Relaxed structures from a DFT study of As on Ga's site next to a vacancy of Ga in GaAs (F-43m)

They can include metastable forms and reference structures, such as a clean host or a free molecule. Learned potentials proposed many of the starting structures, and made any amorphous part.

A periodic cell (As129Ga126, net moment 1 μB), relaxed in r2SCAN:
255
Lattice="-11.3357 11.3357 11.3357 11.3357 -11.3357 11.3357 11.3357 11.3357 -11.3357" pbc="T T T"
As 9.913 9.913 -7.076
Ga 8.489 8.488 -5.66
Ga 14.164 8.502 -5.663
Ga 11.329 11.331 -5.655
Ga 8.501 14.162 -5.672
As 7.081 9.917 -4.25
As 7.083 15.584 -4.257
As 9.916 7.08 -4.248
As 12.749 9.917 -4.245
As 9.913 12.75 -4.247
Ga 11.338 2.836 -2.835
Ga 8.495 5.663 -2.83
Ga 14.172 5.665 -2.837
Ga 5.662 8.498 -2.832
Ga 11.329 8.499 -2.827
Ga 2.838 11.333 -2.838
Ga 8.496 11.332 -2.828
Ga 5.666 14.169 -2.835
As 4.234 4.236 -1.421
As 15.594 4.243 -1.426
As 9.919 4.252 -1.416
As 7.077 7.078 -1.415
As 12.752 7.082 -1.415
As 4.252 9.92 -1.416
As 9.913 9.916 -1.411
As 1.421 12.75 -1.418
As 7.081 12.754 -1.414
As 4.243 15.59 -1.419
Ga 19.797 2.809 -0.127
Ga 2.845 19.809 -0.05
Ga 2.834 2.834 0.035
Ga 8.504 2.835 0.002
Ga 14.173 2.833 -0.01
Ga 5.657 5.66 0.006
Ga 11.331 5.672 0.006
Ga 17.009 5.656 -0.011
Ga 2.833 8.504 0.002
Ga 8.491 8.5 0.01
Ga 14.165 8.501 0.006
Ga 0.006 11.333 0.005
Ga 5.67 11.332 0.009
Ga 11.33 11.339 0.009
Ga 2.84 14.161 0.004
Ga 0.002 16.993 0
Ga 5.667 16.998 -0.001
As 1.45 -1.429 1.447
As 4.271 1.419 1.416
As 9.921 1.419 1.417
As 15.602 1.408 1.387
As 21.252 1.416 1.397
As 18.44 4.223 1.397
As 1.417 4.269 1.413
As 7.09 4.256 1.419
As 12.753 4.251 1.415
As 4.252 7.089 1.418
As 9.917 7.091 1.426
As 15.59 7.077 1.416
As 1.427 9.922 1.427
As 7.085 9.92 1.428
As 12.744 9.916 1.426
As -1.419 12.749 1.419
As 4.256 12.751 1.425
As 9.912 12.751 1.426
As 1.417 15.579 1.416
As 7.079 15.584 1.425
As 4.242 18.425 1.419
Ga 19.815 -0.06 2.82
Ga 8.507 0.002 2.833
Ga 14.178 -0.003 2.816
Ga 0.043 2.839 2.836
Ga 5.681 2.845 2.842
Ga 11.335 2.841 2.838
Ga 17.002 2.825 2.81
Ga 2.842 5.678 2.84
Ga 8.498 5.682 2.848
Ga 14.164 5.669 2.834
Ga 0.003 8.504 2.832
Ga 5.668 8.503 2.85
Ga -2.839 11.334 2.838
Ga 0.002 14.162 2.837
Ga 2.835 16.99 2.833
Ga -0.049 19.808 2.842
Ga 2.864 0.048 2.862
Ga 11.314 8.521 2.86
Ga 2.857 11.328 2.856
Ga 8.497 11.338 2.861
Ga 5.682 14.15 2.857
As 4.249 -1.423 4.249
As 9.921 -1.417 4.248
As 15.589 -1.419 4.242
As 12.759 1.417 4.241
As 18.433 1.415 4.226
As -1.42 4.235 4.233
As 15.589 4.246 4.24
As -1.42 15.587 4.245
As 1.42 18.425 4.241
As 1.418 1.418 4.271
As 7.09 1.417 4.252
As 4.252 4.251 4.251
As 9.919 4.262 4.259
As 1.417 7.088 4.25
As 7.088 7.096 4.266
As 12.743 7.088 4.253
As -1.416 9.919 4.25
As 4.283 9.928 4.283
As 9.898 9.925 4.29
As 1.421 12.75 4.252
As 7.09 12.748 4.285
As 4.253 15.584 4.251
Ga 8.502 -2.835 5.663
Ga 14.169 -2.836 5.663
Ga 5.669 0.005 5.67
Ga 11.339 0 5.662
Ga 17.008 -0.005 5.655
Ga 2.843 2.845 5.681
Ga 8.503 2.841 5.673
Ga 14.17 2.834 5.663
Ga 0.006 5.66 5.658
Ga 5.668 5.677 5.667
Ga 11.323 5.691 5.688
Ga 17.001 5.665 5.661
Ga -2.831 8.496 5.66
Ga 2.849 8.502 5.666
Ga 14.147 8.509 5.673
Ga 8.421 8.567 5.738
Ga 0.007 11.332 5.669
Ga 11.237 11.41 5.737
Ga -2.837 14.168 5.666
Ga 2.848 14.155 5.672
Ga -0.003 17 5.665
Ga 5.766 11.266 5.76
As 12.75 -7.1 7.098
As 4.249 -4.25 7.08
As 9.917 -4.253 7.08
As 15.584 -4.254 7.085
As 7.083 -1.418 7.083
As 12.754 -1.417 7.081
As 4.252 1.417 7.09
As 9.922 1.417 7.083
As 15.592 1.416 7.076
As 1.414 4.249 7.089
As 7.087 4.257 7.086
As 12.748 4.253 7.081
As -1.416 7.077 7.076
As 4.25 7.08 7.086
As 9.899 7.119 7.095
As 15.578 7.086 7.077
As -4.251 9.915 7.079
As 1.426 9.919 7.083
As 12.701 9.923 7.075
As 4.27 12.74 7.074
As -1.415 12.754 7.081
As -4.257 15.583 7.085
As 1.422 15.585 7.078
As 7.088 15.579 7.064
As 9.726 12.632 7.235
As 7.245 10.044 7.283
Ga 5.72 8.542 8.412
Ga 8.483 -5.671 8.485
Ga 14.158 -5.669 8.499
Ga 5.661 -2.832 8.502
Ga 11.33 -2.834 8.495
Ga 2.831 0.003 8.508
Ga 8.502 0.001 8.502
Ga -0.002 2.832 8.506
Ga 5.673 2.841 8.503
Ga 11.337 2.833 8.504
Ga -2.83 5.662 8.497
Ga 2.839 5.672 8.499
Ga 8.501 5.684 8.505
Ga 14.16 5.672 8.496
Ga -5.66 8.487 8.49
Ga 0.009 8.5 8.492
Ga 11.272 8.561 8.549
Ga -2.828 11.332 8.495
Ga 2.855 11.337 8.5
Ga 5.695 14.145 8.496
Ga -5.674 14.161 8.5
As 9.734 10.131 9.755
As 7.146 12.679 9.8
As 9.925 -7.074 9.897
As 7.082 -4.249 9.915
As 12.752 -4.245 9.916
As 4.246 -1.416 9.923
As 9.92 -1.416 9.92
As 1.415 1.418 9.923
As 7.083 1.417 9.92
As -1.419 4.249 9.92
As 4.258 4.259 9.919
As 9.916 4.25 9.915
As -4.249 7.079 9.917
As 1.419 7.085 9.916
As 7.088 7.114 9.903
As 12.72 7.093 9.903
As -7.074 9.914 9.911
As -1.412 9.917 9.912
As 4.268 9.9 9.895
As -4.248 12.752 9.914
As 1.42 12.751 9.911
Ga 11.325 -5.659 11.32
Ga 8.496 -2.831 11.332
Ga 5.662 0.002 11.34
Ga -2.835 2.833 11.343
Ga 2.838 2.841 11.335
Ga 8.505 2.833 11.336
Ga 0.003 5.669 11.333
Ga 5.687 5.687 11.324
Ga -2.826 8.499 11.329
Ga 2.846 8.509 11.32
Ga 8.555 8.546 11.276
Ga -5.654 11.33 11.329
Ga 0.005 11.338 11.331
Ga 5.703 11.344 11.265
As 11.307 11.266 11.298
As 9.918 -4.246 12.748
As 7.082 4.25 12.748
As -1.416 7.084 12.75
As 4.25 7.083 12.745
As 9.905 7.084 12.726
As -4.245 9.917 12.749
As 1.42 9.915 12.745
As 7.078 9.9 12.715
As 7.08 -1.416 12.755
As 4.241 1.416 12.759
As 1.415 4.25 12.751
Ga 8.504 -5.674 14.151
Ga 5.662 -2.835 14.17
Ga 2.813 0.005 14.183
Ga -0.003 2.838 14.174
Ga 5.664 2.834 14.168
Ga -2.831 5.665 14.171
Ga 2.834 5.667 14.164
Ga 8.495 5.667 14.163
Ga -5.662 8.501 14.164
Ga 0.003 8.499 14.167
Ga 5.667 8.498 14.156
As 7.084 -4.259 15.577
As 4.238 -1.418 15.589
As 1.385 1.41 15.606
As 7.075 1.415 15.593
As -1.423 4.248 15.588
As 4.246 4.247 15.586
As -4.253 7.086 15.582
As 1.418 7.08 15.588
As 7.079 7.082 15.582
Ga 5.653 -0.005 17.01
Ga -2.771 2.787 17.047
Ga 2.814 2.83 16.994
Ga -5.664 5.663 17.004
Ga -0.004 5.655 17.001
Ga 5.661 5.664 17.001
As 4.225 1.416 18.432
Ga -0.129 2.801 19.722
Ga 2.818 -0.057 19.818
As 1.391 1.428 21.237

A periodic cell (As129Ga126, net moment 1 μB), relaxed in HSE06:
255
Lattice="-11.3671 11.3671 11.3671 11.3671 -11.3671 11.3671 11.3671 11.3671 -11.3671" pbc="T T T"
Ga 11.316 8.517 -8.516
Ga 8.523 11.329 -8.525
As 7.1 7.101 -7.101
As 12.79 7.121 -7.121
As 9.944 9.949 -7.085
As 7.121 12.79 -7.12
Ga 5.681 5.682 -5.669
Ga 11.36 5.692 -5.69
Ga 8.515 8.516 -5.67
Ga 5.694 11.36 -5.691
As 12.787 4.27 -4.27
As 9.946 7.104 -4.258
As 7.102 9.944 -4.257
As 4.271 12.784 -4.268
As 4.256 7.08 -4.239
Ga 17.041 2.854 -2.856
Ga 2.855 17.04 -2.855
Ga 5.63 2.932 -2.795
Ga 11.359 2.851 -2.843
Ga 2.922 5.602 -2.755
Ga 8.51 5.685 -2.84
Ga 14.206 5.692 -2.848
Ga 5.682 8.509 -2.839
Ga 11.365 8.527 -2.839
Ga 2.851 11.355 -2.842
Ga 8.526 11.364 -2.839
Ga 5.69 14.205 -2.846
As 7.098 1.446 -1.447
As 12.784 1.426 -1.422
As 18.458 1.428 -1.424
As 9.938 4.264 -1.42
As 15.629 4.268 -1.424
As 1.437 7.063 -1.409
As 7.075 7.076 -1.411
As 12.787 7.105 -1.421
As 4.262 9.935 -1.418
As 9.937 9.938 -1.417
As 1.425 12.78 -1.423
As 7.104 12.786 -1.419
As 4.267 15.627 -1.422
As 1.426 18.458 -1.426
As 4.108 4.052 -1.274
As 1.593 1.561 -1.193
Ga 5.586 5.598 -0.072
Ga 5.679 0.038 -0.024
Ga 11.365 0.001 0.003
Ga 17.035 0.005 -0.005
Ga 8.51 2.841 0.003
Ga 14.204 2.846 -0.002
Ga 11.361 5.682 -0.003
Ga 2.845 8.497 0.003
Ga 8.504 8.505 -0.007
Ga 0.004 11.357 0.004
Ga 5.681 11.358 -0.004
Ga 11.362 11.362 -0.001
Ga 2.847 14.2 -0.003
Ga 0.005 17.034 -0.004
Ga 0.101 5.613 0.094
As 1.625 4.1 1.279
As 1.406 -1.405 1.408
As 7.097 -1.4 1.413
As 12.785 -1.424 1.426
As 18.448 -1.422 1.425
As -1.392 1.43 1.426
As 9.946 1.426 1.42
As 15.625 1.423 1.422
As 4.269 1.477 1.39
As 7.094 4.283 1.402
As 12.787 4.266 1.423
As -1.394 7.088 1.415
As 4.256 7.071 1.417
As 9.945 7.105 1.419
As 1.426 9.937 1.42
As 7.099 9.938 1.42
As -1.421 12.782 1.423
As 4.267 12.784 1.423
As 9.943 12.789 1.42
As 1.425 15.624 1.42
As -1.426 18.447 1.424
Ga 5.684 -2.822 2.832
Ga 8.526 0.009 2.841
Ga 14.207 -0.005 2.846
Ga 2.845 0.111 2.825
Ga 11.366 2.843 2.846
Ga 17.057 2.842 2.832
Ga 5.676 2.883 2.834
Ga 0.131 2.972 2.797
Ga 2.763 5.641 2.783
Ga -2.824 5.695 2.838
Ga 8.517 5.683 2.831
Ga 14.212 5.684 2.841
Ga 0 8.521 2.847
Ga 5.668 8.503 2.822
Ga 11.367 8.524 2.836
Ga 2.843 11.359 2.841
Ga 8.52 11.363 2.834
Ga 0 14.203 2.841
Ga 5.686 14.209 2.843
Ga 2.841 17.052 2.835
Ga 17.035 -2.853 2.856
Ga 11.369 -2.849 2.853
Ga -2.848 11.367 2.851
Ga -2.855 17.033 2.856
As 4.24 -1.399 4.229
As -1.42 4.248 4.244
As 7.101 -4.252 4.258
As 12.786 -4.275 4.279
As 9.945 -1.42 4.264
As 15.623 -1.428 4.273
As 7.097 1.43 4.253
As 12.788 1.418 4.265
As 1.404 1.452 4.272
As 4.249 4.292 4.253
As 9.943 4.27 4.263
As 15.636 4.26 4.259
As -4.259 7.104 4.259
As 1.426 7.104 4.259
As 7.103 7.105 4.261
As 12.791 7.109 4.264
As -1.421 9.949 4.263
As 4.269 9.938 4.261
As 9.946 9.947 4.257
As -4.272 12.786 4.273
As 1.423 12.785 4.26
As 7.113 12.79 4.269
As -1.419 15.623 4.263
As 4.264 15.635 4.261
Ga 5.687 -5.677 5.681
Ga 11.381 -5.708 5.716
Ga 14.212 -2.862 5.706
Ga 2.838 -2.824 5.677
Ga 8.531 -2.844 5.687
Ga 0.008 0.015 5.692
Ga 5.676 0.012 5.671
Ga 11.372 -0.009 5.69
Ga -2.83 2.844 5.68
Ga 8.525 2.845 5.682
Ga 14.216 2.836 5.679
Ga 2.861 2.857 5.681
Ga -5.677 5.683 5.678
Ga 0.002 5.685 5.668
Ga 5.678 5.684 5.678
Ga 11.371 5.686 5.683
Ga -2.841 8.529 5.683
Ga 2.838 8.523 5.679
Ga 8.525 8.526 5.672
Ga -5.705 11.378 5.707
Ga -0.002 11.369 5.684
Ga 5.685 11.367 5.68
Ga -2.848 14.209 5.69
Ga 2.838 14.212 5.678
As 7.113 -7.097 7.107
As 12.809 -7.12 7.15
As 4.263 -4.253 7.095
As 9.954 -4.265 7.11
As 1.421 -1.416 7.108
As 7.099 -1.419 7.094
As 12.788 -1.432 7.113
As -1.421 1.423 7.11
As 4.265 1.425 7.107
As 9.945 1.417 7.102
As -4.259 4.261 7.1
As 1.422 4.266 7.1
As 7.104 4.267 7.104
As 12.79 4.258 7.1
As -7.099 7.105 7.1
As -1.422 7.101 7.099
As 4.265 7.108 7.106
As 9.943 7.115 7.112
As 1.421 9.947 7.103
As 7.115 9.944 7.112
As -4.26 9.952 7.103
As -7.11 12.802 7.14
As -1.42 12.79 7.104
As 4.26 12.789 7.099
As -4.263 15.627 7.103
Ga 8.549 -5.691 8.537
Ga 11.39 -2.871 8.549
Ga 5.689 -2.842 8.525
Ga 2.847 0.003 8.529
Ga 8.529 -0.008 8.525
Ga 0.006 2.847 8.525
Ga 5.691 2.841 8.528
Ga 11.373 2.833 8.523
Ga -2.84 5.685 8.523
Ga 2.842 5.686 8.524
Ga 8.53 5.677 8.526
Ga -5.679 8.531 8.518
Ga -0.002 8.525 8.522
Ga 5.677 8.53 8.526
Ga 11.418 8.516 8.498
Ga -2.846 11.378 8.53
Ga 2.834 11.372 8.523
Ga 8.513 11.42 8.499
Ga 11.429 -8.573 8.598
As 7.116 -4.265 9.945
As 4.267 -1.423 9.947
As 9.953 -1.431 9.944
As 1.42 1.42 9.948
As 7.108 1.416 9.947
As -1.421 4.264 9.947
As 4.264 4.263 9.945
As 9.948 4.255 9.945
As -4.263 7.11 9.944
As 1.419 7.105 9.946
As 7.106 7.107 9.941
As -1.421 9.95 9.943
As 4.255 9.948 9.946
As 9.918 9.92 9.942
As -7.101 9.973 9.919
As 9.998 -7.092 9.957
Ga 8.541 -8.507 11.308
Ga -8.502 8.533 11.305
Ga 5.699 -5.69 11.363
Ga 8.544 -2.854 11.374
Ga 2.847 -2.846 11.367
Ga 5.688 -0.004 11.372
Ga -2.845 2.844 11.366
Ga 2.842 2.841 11.37
Ga 8.527 2.834 11.372
Ga -5.687 5.694 11.362
Ga -0.002 5.685 11.368
Ga 5.681 5.681 11.374
Ga -2.843 8.534 11.364
Ga 2.836 8.524 11.371
Ga 8.493 8.496 11.42
As 7.131 -7.118 12.787
As 4.273 -4.269 12.787
As 1.424 -1.423 12.786
As 7.112 -1.427 12.788
As 4.263 1.419 12.79
As -4.267 4.271 12.789
As 1.419 4.263 12.79
As 7.101 4.255 12.79
As -7.119 7.126 12.786
As -1.424 7.11 12.791
As 4.257 7.1 12.791
Ga 5.687 -2.84 14.21
Ga 2.839 0 14.211
Ga -0.002 2.839 14.211
Ga 5.676 2.84 14.22
Ga -2.841 5.687 14.212
Ga 2.839 5.676 14.22
As 4.265 -1.416 15.631
As 1.423 1.424 15.632
As -1.415 4.266 15.636
As 4.259 4.26 15.641
Ga 2.849 -2.837 17.05
Ga -0.003 0.001 17.042
Ga -2.831 2.847 17.059
Ga 2.841 2.837 17.073
As 1.434 -1.398 18.47
As -1.386 1.437 18.486
Ga 2.783 0.055 19.938
As 0.015 0.028 22.669

A periodic cell (As129Ga126, charge -1), relaxed in r2SCAN:
255
Lattice="-11.3357 11.3357 11.3357 11.3357 -11.3357 11.3357 11.3357 11.3357 -11.3357" pbc="T T T"
Ga 11.305 8.508 -8.505
Ga 8.51 11.303 -8.505
As 7.084 7.082 -7.081
As 12.757 7.103 -7.1
As 9.925 9.923 -7.069
As 7.106 12.755 -7.1
Ga 5.669 5.666 -5.651
Ga 11.332 5.679 -5.676
Ga 8.499 8.497 -5.66
Ga 5.681 11.329 -5.676
As 12.751 4.258 -4.257
As 4.26 12.749 -4.257
As 7.081 4.244 -4.245
As 4.247 7.078 -4.244
As 9.918 7.084 -4.246
As 7.086 9.916 -4.246
Ga 11.325 2.844 -2.834
Ga 5.613 2.914 -2.772
Ga 2.916 5.611 -2.772
Ga 8.486 5.668 -2.831
Ga 14.169 5.672 -2.836
Ga 5.67 8.484 -2.831
Ga 11.337 8.506 -2.836
Ga 2.846 11.323 -2.834
Ga 8.508 11.334 -2.835
Ga 5.674 14.167 -2.836
Ga 2.845 16.995 -2.846
As 7.052 1.423 -1.411
As 12.747 1.422 -1.416
As 18.411 1.422 -1.419
As 9.908 4.25 -1.413
As 15.587 4.252 -1.417
As 7.049 7.047 -1.403
As 1.425 7.05 -1.411
As 12.752 7.085 -1.417
As 4.252 9.906 -1.414
As 9.909 9.907 -1.413
As 1.425 12.744 -1.416
As 7.087 12.749 -1.417
As 4.255 15.585 -1.417
As 1.424 18.41 -1.419
As 4.072 4.07 -1.308
As 1.596 1.593 -1.212
Ga 5.564 5.562 -0.064
Ga 11.326 0.003 0.005
Ga 8.471 2.833 0
Ga 14.164 2.838 -0.001
Ga 11.327 5.666 -0.003
Ga 2.835 8.469 0
Ga 8.478 8.475 -0.009
Ga 0.005 11.324 0.005
Ga 5.668 11.324 -0.003
Ga 11.331 11.329 -0.003
Ga 2.841 14.162 -0.001
Ga 0.005 16.989 -0.006
Ga 5.622 0.078 0.101
Ga 0.081 5.62 0.101
As 4.123 1.59 1.255
As 1.592 4.12 1.256
As 1.438 -1.385 1.427
As 7.089 -1.409 1.413
As 12.749 -1.418 1.42
As 18.403 -1.418 1.42
As -1.384 1.436 1.427
As 9.909 1.42 1.418
As 15.584 1.42 1.417
As 7.049 4.239 1.412
As 12.749 4.253 1.419
As 4.241 7.047 1.412
As -1.406 7.086 1.414
As 9.91 7.078 1.417
As 1.422 9.907 1.418
As 7.08 9.907 1.417
As 12.754 9.914 1.416
As -1.416 12.747 1.42
As 4.256 12.747 1.42
As 9.916 12.751 1.416
As 1.422 15.582 1.416
As -1.415 18.401 1.421
Ga 5.68 -2.815 2.835
Ga 11.339 -2.842 2.846
Ga 16.993 -2.844 2.846
Ga 8.498 -0.003 2.843
Ga 14.167 -0.001 2.834
Ga 2.96 0.149 2.787
Ga 5.611 2.756 2.775
Ga 11.328 2.832 2.834
Ga 17.012 2.835 2.826
Ga 0.15 2.959 2.788
Ga 2.758 5.609 2.775
Ga 8.474 5.647 2.812
Ga -2.813 5.679 2.835
Ga 14.171 5.668 2.834
Ga 0 8.497 2.844
Ga 5.65 8.472 2.812
Ga 11.331 8.495 2.827
Ga -2.84 11.337 2.846
Ga 2.834 11.325 2.834
Ga 8.497 11.329 2.827
Ga 0.001 14.165 2.834
Ga 5.67 14.169 2.835
Ga -2.842 16.99 2.846
Ga 2.837 17.01 2.826
As 4.234 -1.41 4.23
As 1.433 1.432 4.237
As 7.081 1.423 4.246
As -1.408 4.233 4.231
As 4.251 4.249 4.216
As 15.594 4.25 4.249
As 9.909 4.254 4.249
As 1.425 7.079 4.245
As 7.08 7.077 4.246
As 4.256 9.907 4.249
As 9.919 9.917 4.248
As 4.252 15.592 4.249
As 12.754 -4.261 4.264
As 7.086 -4.249 4.251
As 9.924 -1.42 4.256
As 15.583 -1.417 4.253
As 12.751 1.416 4.251
As -4.247 7.084 4.251
As 12.755 7.089 4.255
As -1.418 9.922 4.256
As 1.418 12.749 4.251
As -4.259 12.752 4.264
As 7.091 12.752 4.255
As -1.415 15.58 4.253
Ga 5.651 5.649 5.644
Ga 5.673 -5.666 5.668
Ga 11.348 -5.691 5.696
Ga 2.842 -2.82 5.664
Ga 8.511 -2.839 5.674
Ga 14.176 -2.844 5.679
Ga 0.028 0.025 5.659
Ga 5.671 0.001 5.653
Ga 11.342 -0.009 5.675
Ga -2.817 2.839 5.664
Ga 2.852 2.85 5.651
Ga 8.499 2.823 5.665
Ga 14.175 2.828 5.663
Ga -5.663 5.671 5.668
Ga 0.003 5.669 5.654
Ga 11.335 5.665 5.663
Ga -2.837 8.508 5.674
Ga 2.826 8.496 5.664
Ga 8.497 8.495 5.652
Ga -5.689 11.346 5.696
Ga -0.007 11.34 5.675
Ga 5.667 11.333 5.663
Ga 11.336 11.333 5.666
Ga -2.841 14.172 5.679
Ga 2.83 14.173 5.663
As 7.093 -7.08 7.088
As 12.768 -7.09 7.121
As 9.928 -4.254 7.091
As 4.252 -4.249 7.083
As 1.42 -1.412 7.084
As 7.083 -1.42 7.081
As 12.755 -1.425 7.092
As -1.409 1.417 7.084
As 4.254 1.419 7.079
As 9.922 1.413 7.087
As -4.246 4.249 7.082
As 12.754 4.246 7.081
As 1.421 4.252 7.079
As 7.084 4.251 7.079
As -7.078 7.09 7.089
As -1.418 7.081 7.082
As 4.254 7.081 7.079
As 9.915 7.092 7.09
As -4.251 9.926 7.091
As 1.416 9.919 7.086
As 7.094 9.913 7.09
As -7.089 12.766 7.121
As -1.423 12.753 7.093
As 4.248 12.752 7.081
Ga 8.524 -5.676 8.514
Ga 11.358 -2.858 8.525
Ga 5.675 -2.837 8.504
Ga 2.842 0.005 8.499
Ga 8.506 -0.008 8.503
Ga 0.007 2.84 8.499
Ga 5.672 2.83 8.498
Ga 11.343 2.822 8.502
Ga -2.835 5.672 8.504
Ga 2.832 5.67 8.498
Ga 8.503 5.657 8.497
Ga -5.673 8.522 8.515
Ga -0.006 8.505 8.503
Ga 5.659 8.501 8.498
Ga 11.384 8.491 8.476
Ga 2.824 11.341 8.501
Ga -2.857 11.356 8.526
Ga 8.493 11.382 8.476
Ga 5.662 14.178 8.49
Ga 11.395 -8.547 8.568
Ga -8.545 11.392 8.567
As 9.967 -7.064 9.926
As 7.095 -4.253 9.92
As 4.254 -1.418 9.919
As 9.924 -1.424 9.918
As 1.417 1.414 9.918
As 7.087 1.413 9.918
As 4.252 4.25 9.916
As 9.92 4.243 9.917
As -1.416 4.252 9.919
As -4.25 7.093 9.92
As 1.415 7.085 9.918
As 7.086 7.084 9.912
As -1.422 9.922 9.919
As 4.245 9.918 9.917
As 9.89 9.888 9.91
As -7.062 9.965 9.926
Ga 8.524 -8.482 11.278
Ga 5.685 -5.675 11.333
Ga 2.839 -2.839 11.335
Ga 8.511 -2.836 11.346
Ga 5.669 -0.001 11.34
Ga -2.837 2.837 11.335
Ga 2.834 2.832 11.338
Ga 8.503 2.826 11.339
Ga -5.674 5.683 11.333
Ga 0.002 5.666 11.34
Ga 5.665 5.663 11.341
Ga -8.48 8.523 11.278
Ga -2.833 8.508 11.346
Ga 2.828 8.501 11.339
Ga 5.656 11.339 11.33
Ga 8.474 8.472 11.382
As 7.114 -7.098 12.753
As 4.261 -4.258 12.753
As 7.085 -1.416 12.755
As 4.25 1.415 12.756
As 1.418 4.247 12.756
As 7.083 4.244 12.755
As -4.256 4.258 12.753
As -7.096 7.112 12.754
As -1.413 7.082 12.756
As 4.246 7.081 12.755
Ga 5.67 -2.833 14.174
Ga 2.83 -0.002 14.173
Ga 0 2.828 14.173
Ga 5.662 2.832 14.182
Ga -2.831 5.668 14.174
Ga 2.834 5.66 14.182
As 4.252 -1.414 15.591
As 1.42 1.418 15.592
As 4.249 4.247 15.599
As -1.412 4.251 15.591
Ga 2.838 -2.828 17.01
Ga -2.825 2.835 17.011
Ga 2.833 2.831 17.031
As 1.435 -1.39 18.43
As -1.386 1.433 18.431
As 0.041 0.039 22.605
